Relaxed surfaces of Hf4Ni3Pd9 (P-6m2)

Miller indices refer to the conventional cell with roughly a = 5.5 Å, c = 9.0 Å. A slab's termination, or an adsorbate's site, needn't be the most stable one. Unless it was free, the lattice is the bulk crystal's, which may come from another functional.

A (0001) slab (8 Hf, 6 Ni and 18 Pd atoms), relaxed in r2SCAN with the first 16 atoms held:
32
Lattice="5.5503 0 0 -2.7751 4.8067 0 0 0 30.7361" pbc="T T F"
Hf 0 0 11.812
Pd 2.775 0.014 11.884
Pd 1.4 2.396 11.884
Pd 4.15 2.396 11.884
Pd 0 1.622 14.207
Hf 2.775 1.602 14.207
Pd -1.371 3.996 14.207
Pd 1.371 3.996 14.207
Pd 2.775 0.014 16.529
Pd 1.4 2.396 16.529
Pd 4.15 2.396 16.529
Hf 0 0 16.602
Ni 1.45 0.837 18.721
Ni 4.101 0.837 18.721
Ni 2.775 3.133 18.721
Hf 0 3.204 18.721
Pd 2.775 0.002 7.502
Pd 1.389 2.402 7.502
Pd 4.161 2.402 7.502
Hf 0 0 7.783
Hf 0 3.204 9.611
Ni 1.451 0.838 9.72
Ni 4.099 0.838 9.72
Ni 2.775 3.131 9.72
Hf 0 0 20.902
Pd 2.775 0.013 20.901
Pd 1.399 2.397 20.901
Pd 4.151 2.397 20.901
Pd 0 1.583 23.195
Hf 2.775 1.602 23.153
Pd -1.405 4.015 23.195
Pd 1.405 4.015 23.195

A (10-10) slab (12 Hf, 9 Ni and 27 Pd atoms), relaxed in r2SCAN with the first 16 atoms held:
48
Lattice="5.5503 0 0 0 9.0292 0 0 0 28.6288" pbc="T T F"
Hf 0 0 12.307
Ni 2.775 0 12.378
Pd 1.4 2.192 13.115
Pd 4.15 2.192 13.115
Pd 1.4 6.837 13.115
Pd 4.15 6.837 13.115
Pd 0 4.515 13.889
Hf 2.775 4.515 13.909
Ni 1.45 0 14.674
Ni 4.101 0 14.674
Hf 0 2.12 15.511
Pd 2.775 2.192 15.497
Pd 2.775 6.837 15.497
Hf 0 6.909 15.511
Pd 1.405 4.515 16.322
Pd 4.146 4.515 16.322
Hf 2.775 0 7.891
Ni 0 0 8.137
Pd 1.378 2.223 8.287
Pd 4.172 2.223 8.287
Pd 1.378 6.806 8.287
Pd 4.172 6.806 8.287
Pd 2.775 4.515 8.917
Hf 0 4.515 9.096
Ni 1.444 0 10.052
Ni 4.106 0 10.052
Hf 2.775 2.205 10.632
Hf 2.775 6.825 10.632
Pd 0 2.202 10.684
Pd 0 6.827 10.684
Pd 1.364 4.515 11.492
Pd 4.186 4.515 11.492
Ni 0 0 17.137
Hf 2.775 0 17.162
Pd 1.367 2.211 17.917
Pd 4.183 2.211 17.917
Pd 1.367 6.818 17.917
Pd 4.183 6.818 17.917
Pd 2.775 4.515 18.697
Hf 0 4.515 18.884
Ni 1.314 0 19.416
Ni 4.236 0 19.416
Hf 2.775 2.144 20.196
Hf 2.775 6.886 20.196
Pd 0 2.162 20.367
Pd 0 6.868 20.367
Pd 1.391 4.515 21.16
Pd 4.159 4.515 21.16

A (10-11) slab (12 Hf, 9 Ni and 27 Pd atoms), relaxed in r2SCAN with the first 16 atoms held:
48
Lattice="5.5503 0 0 2.7751 10.2289 0 0 0 26.369" pbc="T T F"
Pd 1.371 1.345 11.743
Pd 4.18 1.345 11.743
Pd 5.55 3.783 12.106
Pd 4.175 8.773 12.063
Pd 6.926 8.773 12.063
Hf 2.775 3.84 12.152
Ni 4.225 6.105 12.41
Ni 6.876 6.105 12.41
Pd 5.55 0.23 13.838
Hf 2.775 0.221 13.856
Hf 2.775 7.583 14.145
Pd 1.4 2.644 14.246
Pd 4.15 2.644 14.246
Pd 5.55 7.653 14.166
Ni 2.775 4.925 14.626
Hf 5.55 4.959 14.563
Pd 1.385 3.705 7.517
Pd 4.165 3.705 7.517
Pd 1.385 0.747 7.835
Pd 4.165 0.747 7.835
Pd 2.775 6.107 7.842
Hf 5.55 6.152 8.068
Ni 4.122 8.299 8.359
Ni 6.979 8.299 8.359
Hf 5.55 2.426 9.427
Pd 2.775 2.498 9.566
Pd 2.775 9.912 9.941
Hf 5.55 9.917 9.892
Pd 1.377 4.874 10.017
Pd 4.173 4.874 10.017
Hf 2.775 7.196 10.289
Ni 5.55 7.159 10.429
Pd 4.177 9.291 16.012
Pd 6.923 9.291 16.012
Pd 2.775 1.524 16.346
Pd 4.151 6.527 16.341
Pd 6.95 6.527 16.341
Hf 5.55 1.477 16.391
Ni 1.451 3.863 16.651
Ni 4.099 3.863 16.651
Hf 2.775 8.241 18.114
Pd 5.55 8.16 18.112
Hf 5.55 5.258 18.325
Pd 2.775 5.441 18.428
Pd 1.364 0.425 18.532
Pd 4.187 0.425 18.532
Ni 5.55 2.71 18.553
Hf 2.775 2.808 18.639

A (20-21) slab (20 Hf, 15 Ni and 45 Pd atoms), relaxed in r2SCAN with the first 32 atoms held:
80
Lattice="5.5503 0 0 2.7751 18.6872 0 0 0 25.6694" pbc="T T F"
Pd 1.4 0.262 11.202
Pd 4.15 0.262 11.202
Hf 2.775 9.538 11.177
Pd 5.55 9.611 11.181
Ni 4.225 16.43 12.145
Ni 6.876 16.43 12.145
Ni 2.775 7.059 12.249
Hf 5.55 7.077 12.18
Pd 1.4 4.751 12.397
Pd 4.15 4.751 12.397
Pd 5.55 14.1 12.376
Hf 2.775 14.166 12.408
Pd 5.55 2.307 12.548
Hf 2.775 2.302 12.567
Pd 4.18 11.643 12.576
Pd 6.921 11.643 12.576
Pd 1.4 8.988 13.524
Pd 4.15 8.988 13.524
Hf 2.775 18.263 13.499
Pd 5.55 18.337 13.504
Ni 1.45 6.468 14.467
Ni 4.101 6.468 14.467
Hf 5.55 15.802 14.502
Ni 2.775 15.784 14.571
Pd 2.775 4.138 14.699
Hf 5.55 4.204 14.731
Pd 4.15 13.476 14.719
Pd 6.95 13.476 14.719
Pd 1.405 1.681 14.899
Pd 4.146 1.681 14.899
Hf 2.775 11.028 14.889
Pd 5.55 11.033 14.87
Pd 1.381 5.901 7.701
Pd 4.17 5.901 7.701
Pd 2.775 15.369 7.708
Ni 4.109 17.611 7.797
Ni 6.991 17.611 7.797
Pd 2.775 3.512 7.889
Hf 2.775 8.191 7.899
Hf 5.55 15.421 7.901
Hf 5.55 3.525 7.984
Pd 4.164 12.953 7.95
Pd 6.937 12.953 7.95
Ni 5.55 8.109 8.103
Pd 5.55 0.977 8.702
Pd 4.173 10.219 8.824
Pd 6.927 10.219 8.824
Hf 2.775 0.795 8.874
Hf 2.775 17.017 9.871
Pd 5.55 5.33 10.042
Hf 2.775 5.37 9.989
Ni 1.413 7.632 9.981
Ni 4.137 7.632 9.981
Ni 5.55 17.002 9.984
Hf 5.55 12.251 10.14
Pd 4.167 14.694 10.103
Pd 6.933 14.694 10.103
Pd 1.365 2.882 10.237
Pd 4.185 2.882 10.237
Pd 2.775 12.246 10.213
Hf 5.55 8.299 15.847
Pd 2.775 8.419 15.837
Pd 4.15 17.74 15.845
Pd 6.951 17.74 15.845
Ni 5.55 5.817 16.743
Hf 2.775 5.874 16.718
Ni 4.06 15.179 16.714
Ni 7.041 15.179 16.714
Hf 5.55 12.873 16.944
Pd 1.361 3.506 17.056
Pd 4.189 3.506 17.056
Pd 2.775 12.866 17.055
Pd 2.775 0.967 17.25
Hf 5.55 1.073 17.159
Pd 4.144 10.44 17.239
Pd 6.957 10.44 17.239
Hf 5.55 16.784 17.897
Pd 1.372 7.705 18.069
Pd 4.178 7.705 18.069
Pd 2.775 17.084 18.085
